Relaxed crystal structures

Pd3Sn (Pm-3m), relaxed in r2SCAN:
{"group": "Pm-3m", "cell": {"a": 4.002}, "sites": [["Sn", "1a", 0, 0, 0], ["Pd", "3c", 0, 0.5, 0.5]]}

Pd3In (Pm-3m), relaxed in r2SCAN:
{"group": "Pm-3m", "cell": {"a": 3.999}, "sites": [["In", "1a", 0, 0, 0], ["Pd", "3c", 0, 0.5, 0.5]]}

AcPd3 (Pm-3m), relaxed in r2SCAN:
{"group": "Pm-3m", "cell": {"a": 4.287}, "sites": [["Ac", "1a", 0, 0, 0], ["Pd", "3c", 0, 0.5, 0.5]]}

Pt3Sn (Pm-3m), relaxed in r2SCAN:
{"group": "Pm-3m", "cell": {"a": 4.025}, "sites": [["Sn", "1a", 0, 0, 0], ["Pt", "3c", 0, 0.5, 0.5]]}

AcPt3 (Pm-3m), relaxed in PBEsol:
{"group": "Pm-3m", "cell": {"a": 4.248}, "sites": [["Ac", "1a", 0, 0, 0], ["Pt", "3c", 0, 0.5, 0.5]]}

CaPd3 (Pm-3m), relaxed in PBEsol:
{"group": "Pm-3m", "cell": {"a": 4.047}, "sites": [["Ca", "1a", 0, 0, 0], ["Pd", "3c", 0, 0.5, 0.5]]}

PaIr3 (Pm-3m), relaxed in PBEsol:
{"group": "Pm-3m", "cell": {"a": 4.037}, "sites": [["Pa", "1a", 0, 0, 0], ["Ir", "3c", 0, 0.5, 0.5]]}

UIr3 (Pm-3m), relaxed in PBEsol:
{"group": "Pm-3m", "cell": {"a": 4.001}, "sites": [["U", "1a", 0, 0, 0], ["Ir", "3c", 0, 0.5, 0.5]]}

ZrAl3 (Pm-3m), relaxed in PBEsol:
{"group": "Pm-3m", "cell": {"a": 4.072}, "sites": [["Zr", "1a", 0, 0, 0], ["Al", "3c", 0, 0.5, 0.5]]}

ThIr3 (Pm-3m), relaxed in r2SCAN:
{"group": "Pm-3m", "cell": {"a": 4.132}, "sites": [["Th", "1a", 0, 0, 0], ["Ir", "3c", 0, 0.5, 0.5]]}
